Relaxed structures: Pcca BiGaO3(001) on F-43m GaP(110)

3 cells of BiGaO3(001) on 4 of GaP(110), with [100] along [001]; the film is strained by +0.4% and −0.4% in the plane and +0.2% along its normal. The learned potential PET-MAD placed the film on the substrate, for up to three pairs of terminations. DFT then relaxed up to 6 Å on each side of the interface, with the rest of the substrate held and the rest of the film rigid, and the same atoms of each slab alone.

The interface (24 Bi, 64 Ga, 72 O and 40 P atoms), relaxed in r2SCAN+rVV10:
200
Lattice="0 5.4344 0 -15.3709 0 0 0 0 51.84" pbc="T T F"
P -11.534 1.202 6.691
P -7.692 1.202 6.691
P -3.849 1.202 6.691
P -0.006 1.202 6.691
Ga -13.455 2.338 7.291
Ga -9.613 2.338 7.291
Ga -5.77 2.338 7.291
Ga -1.927 2.338 7.291
Ga -11.529 0.001 8.741
Ga -7.686 0.001 8.741
Ga -3.843 0.001 8.741
Ga -0.001 0.001 8.741
P -13.452 4.078 8.827
P -9.609 4.078 8.827
P -5.766 4.078 8.827
P -1.924 4.078 8.827
P -11.529 1.336 10.718
P -7.686 1.336 10.718
P -3.843 1.336 10.718
P -0.001 1.336 10.718
Ga -13.448 2.704 10.755
Ga -9.606 2.704 10.755
Ga -5.763 2.704 10.755
Ga -1.92 2.704 10.755
Ga -11.528 0 12.654
Ga -7.685 0 12.654
Ga -3.843 0 12.654
Ga 0 0 12.654
P -13.45 4.076 12.654
P -9.607 4.076 12.654
P -5.764 4.076 12.654
P -1.921 4.076 12.654
P -11.528 1.359 14.575
P -7.685 1.359 14.575
P -3.843 1.359 14.575
P 0 1.359 14.575
Ga -13.45 2.717 14.575
Ga -9.607 2.717 14.575
Ga -5.764 2.717 14.575
Ga -1.921 2.717 14.575
Ga -11.528 0 16.497
Ga -7.685 0 16.497
Ga -3.843 0 16.497
Ga 0 0 16.497
P -13.45 4.076 16.497
P -9.607 4.076 16.497
P -5.764 4.076 16.497
P -1.921 4.076 16.497
P -11.528 1.359 18.418
P -7.685 1.359 18.418
P -3.843 1.359 18.418
P 0 1.359 18.418
Ga -13.45 2.717 18.418
Ga -9.607 2.717 18.418
Ga -5.764 2.717 18.418
Ga -1.921 2.717 18.418
P -9.627 4.083 20.348
P -5.772 4.072 20.323
Ga -15.345 5.433 20.34
Ga -7.713 5.423 20.318
Ga -3.832 5.387 20.288
Ga -11.542 0.034 20.362
P -13.443 4.063 20.381
P -1.904 4.056 20.354
P -3.844 1.32 22.217
P -7.718 1.386 22.209
Ga -5.78 2.659 22.195
P -15.348 1.337 22.276
P -11.524 1.438 22.269
Ga -1.901 2.642 22.253
Ga -9.604 2.818 22.343
Ga -13.459 2.783 22.401
Ga -3.774 5.02 23.736
Ga -7.6 0.003 24.059
P -5.773 3.958 24.141
Ga -0.133 5.26 24.069
Ga -11.543 5.397 24.068
P -1.959 3.783 24.308
P -9.566 4.114 24.316
P -13.48 4.064 24.394
O -0.833 0.825 25.551
O -7.005 1.054 25.588
O -11.607 1.007 25.674
Bi -5.235 2.351 26.392
Bi -10.035 2.275 26.723
Bi -14.996 2.265 26.758
Ga -1.851 5.372 26.816
Ga -7.238 0.018 27.102
O -3.652 0.021 27.071
Ga -12.238 5.403 27.058
O -9.005 0.081 27.418
O -13.985 0.25 27.473
O -6.195 3.986 27.476
O -11.334 3.906 27.64
O -0.973 3.951 27.623
O -1.124 1.243 28.128
O -6.317 1.287 28.16
O -11.383 1.211 28.295
O -3.806 2.845 28.642
O -8.937 2.895 28.819
O -14.078 2.912 28.859
Bi -4.562 4.816 28.889
Bi -15.076 4.835 29.153
Bi -9.924 4.793 29.188
Ga -2.251 2.141 29.304
Ga -12.516 2.126 29.432
Ga -7.371 2.146 29.431
O -2.787 0.583 30.291
O -13.102 0.645 30.44
O -7.958 0.617 30.378
O -1.448 3.343 30.474
O -11.661 3.351 30.521
O -6.509 3.362 30.507
Ga -12.406 4.745 31.518
Ga -7.282 4.745 31.518
Ga -2.159 4.745 31.518
Bi -14.968 2.029 31.788
Bi -9.844 2.029 31.788
Bi -4.721 2.029 31.788
O -11.026 0.156 32.407
O -5.902 0.156 32.407
O -0.779 0.156 32.407
O -13.786 3.903 32.411
O -8.662 3.903 32.411
O -3.539 3.903 32.411
O -13.785 1.186 33.415
O -8.661 1.186 33.415
O -3.538 1.186 33.415
O -11.022 2.872 33.419
O -5.899 2.872 33.419
O -0.775 2.872 33.419
Bi -14.965 4.745 34.037
Bi -9.841 4.745 34.037
Bi -4.718 4.745 34.037
Ga -12.408 2.034 34.307
Ga -7.284 2.034 34.307
Ga -2.161 2.034 34.307
O -11.707 0.68 35.395
O -6.583 0.68 35.395
O -1.46 0.68 35.395
O -13.113 3.396 35.381
O -7.989 3.396 35.381
O -2.866 3.396 35.381
Ga -12.41 4.75 36.467
Ga -7.287 4.75 36.467
Ga -2.163 4.75 36.467
Bi -14.975 2.027 36.742
Bi -9.851 2.027 36.742
Bi -4.728 2.027 36.742
O -13.792 0.153 37.36
O -8.669 0.153 37.36
O -3.545 0.153 37.36
O -11.032 3.903 37.359
O -5.909 3.903 37.359
O -0.785 3.903 37.359
O -11.033 1.183 38.367
O -5.909 1.183 38.367
O -0.785 1.183 38.367
O -13.794 2.87 38.373
O -8.671 2.87 38.373
O -3.547 2.87 38.373
Bi -14.974 4.746 38.987
Bi -9.85 4.746 38.987
Bi -4.727 4.746 38.987
Ga -12.411 2.027 39.26
Ga -7.287 2.027 39.26
Ga -2.164 2.027 39.26
O -13.147 0.656 40.306
O -8.023 0.656 40.306
O -2.9 0.656 40.306
O -11.725 3.353 40.374
O -6.602 3.353 40.374
O -1.478 3.353 40.374
Ga -12.293 4.844 41.382
Ga -7.17 4.844 41.382
Ga -2.046 4.844 41.382
Bi -14.891 2.014 41.728
Bi -9.767 2.014 41.728
Bi -4.643 2.014 41.728
O -10.727 0.105 42.036
O -5.604 0.105 42.036
O -0.48 0.105 42.036
O -13.457 3.947 42.532
O -8.333 3.947 42.532
O -3.209 3.947 42.532
O -13.471 1.22 43.23
O -8.347 1.22 43.23
O -3.224 1.22 43.23
O -10.763 2.865 43.498
O -5.639 2.865 43.498
O -0.515 2.865 43.498
Ga -12.555 2.722 43.818
Ga -7.431 2.722 43.818
Ga -2.308 2.722 43.818
Bi -14.71 4.829 44.145
Bi -9.586 4.829 44.145
Bi -4.463 4.829 44.145
O -13.246 3.709 45.159
O -8.122 3.709 45.159
O -2.999 3.709 45.159

The strained slab of Pcca BiGaO3(001) alone (24 Bi, 24 Ga and 72 O atoms), relaxed in r2SCAN+rVV10:
120
Lattice="0 5.4344 0 -15.3709 0 0 0 0 33.6" pbc="T T F"
O -11.601 1.018 7.045
O -6.477 1.018 7.046
O -1.353 1.018 7.046
Bi -15.242 2.123 8.05
Bi -10.119 2.123 8.05
Bi -4.995 2.123 8.05
Ga -12.275 0.022 8.385
Ga -7.152 0.022 8.385
Ga -2.028 0.022 8.385
O -14.071 0.166 8.7
O -8.947 0.166 8.7
O -3.823 0.166 8.7
O -11.361 3.95 8.959
O -6.238 3.95 8.959
O -1.114 3.949 8.959
O -11.372 1.239 9.67
O -6.248 1.239 9.67
O -1.125 1.239 9.67
O -14.101 2.837 10.145
O -8.978 2.837 10.145
O -3.854 2.837 10.145
Bi -15.063 4.737 10.464
Bi -9.94 4.737 10.464
Bi -4.816 4.737 10.464
Ga -12.542 2.138 10.811
Ga -7.418 2.138 10.811
Ga -2.294 2.138 10.81
O -13.11 0.649 11.812
O -7.987 0.649 11.812
O -2.863 0.649 11.812
O -11.692 3.393 11.874
O -6.569 3.393 11.874
O -1.445 3.393 11.874
Ga -12.426 4.759 12.929
Ga -7.303 4.759 12.929
Ga -2.179 4.759 12.929
Bi -14.988 2.043 13.198
Bi -9.864 2.043 13.198
Bi -4.741 2.043 13.198
O -11.046 0.17 13.818
O -5.922 0.17 13.818
O -0.799 0.17 13.818
O -13.806 3.917 13.822
O -8.682 3.917 13.822
O -3.559 3.917 13.822
O -13.805 1.2 14.826
O -8.681 1.2 14.826
O -3.558 1.2 14.826
O -11.042 2.886 14.83
O -5.919 2.886 14.83
O -0.795 2.886 14.83
Bi -14.985 4.759 15.448
Bi -9.861 4.759 15.448
Bi -4.738 4.759 15.448
Ga -12.428 2.047 15.718
Ga -7.304 2.047 15.718
Ga -2.181 2.047 15.718
O -11.727 0.694 16.806
O -6.604 0.694 16.806
O -1.48 0.694 16.806
O -13.133 3.41 16.792
O -8.009 3.41 16.792
O -2.886 3.41 16.792
Ga -12.43 4.764 17.878
Ga -7.307 4.764 17.878
Ga -2.183 4.764 17.878
Bi -14.995 2.041 18.153
Bi -9.871 2.041 18.153
Bi -4.748 2.041 18.153
O -13.812 0.167 18.771
O -8.689 0.167 18.771
O -3.565 0.167 18.771
O -11.052 3.917 18.77
O -5.929 3.917 18.77
O -0.805 3.917 18.77
O -11.053 1.197 19.778
O -5.929 1.197 19.778
O -0.805 1.197 19.778
O -13.814 2.884 19.784
O -8.691 2.884 19.784
O -3.567 2.884 19.784
Bi -14.994 4.76 20.398
Bi -9.871 4.76 20.398
Bi -4.747 4.76 20.398
Ga -12.431 2.041 20.671
Ga -7.308 2.041 20.671
Ga -2.184 2.041 20.671
O -13.167 0.67 21.717
O -8.043 0.67 21.717
O -2.92 0.67 21.717
O -11.745 3.367 21.785
O -6.622 3.367 21.785
O -1.498 3.367 21.785
Ga -12.313 4.858 22.793
Ga -7.19 4.858 22.793
Ga -2.066 4.858 22.793
Bi -14.911 2.028 23.139
Bi -9.787 2.028 23.139
Bi -4.664 2.028 23.139
O -10.748 0.119 23.447
O -5.624 0.119 23.447
O -0.5 0.119 23.447
O -13.477 3.961 23.943
O -8.353 3.961 23.943
O -3.229 3.961 23.943
O -13.491 1.234 24.641
O -8.367 1.234 24.641
O -3.244 1.234 24.641
O -10.783 2.879 24.909
O -5.659 2.879 24.909
O -0.535 2.879 24.909
Ga -12.575 2.736 25.229
Ga -7.451 2.736 25.229
Ga -2.328 2.736 25.229
Bi -14.73 4.843 25.556
Bi -9.606 4.843 25.556
Bi -4.483 4.843 25.556
O -13.266 3.723 26.57
O -8.142 3.723 26.57
O -3.019 3.723 26.57
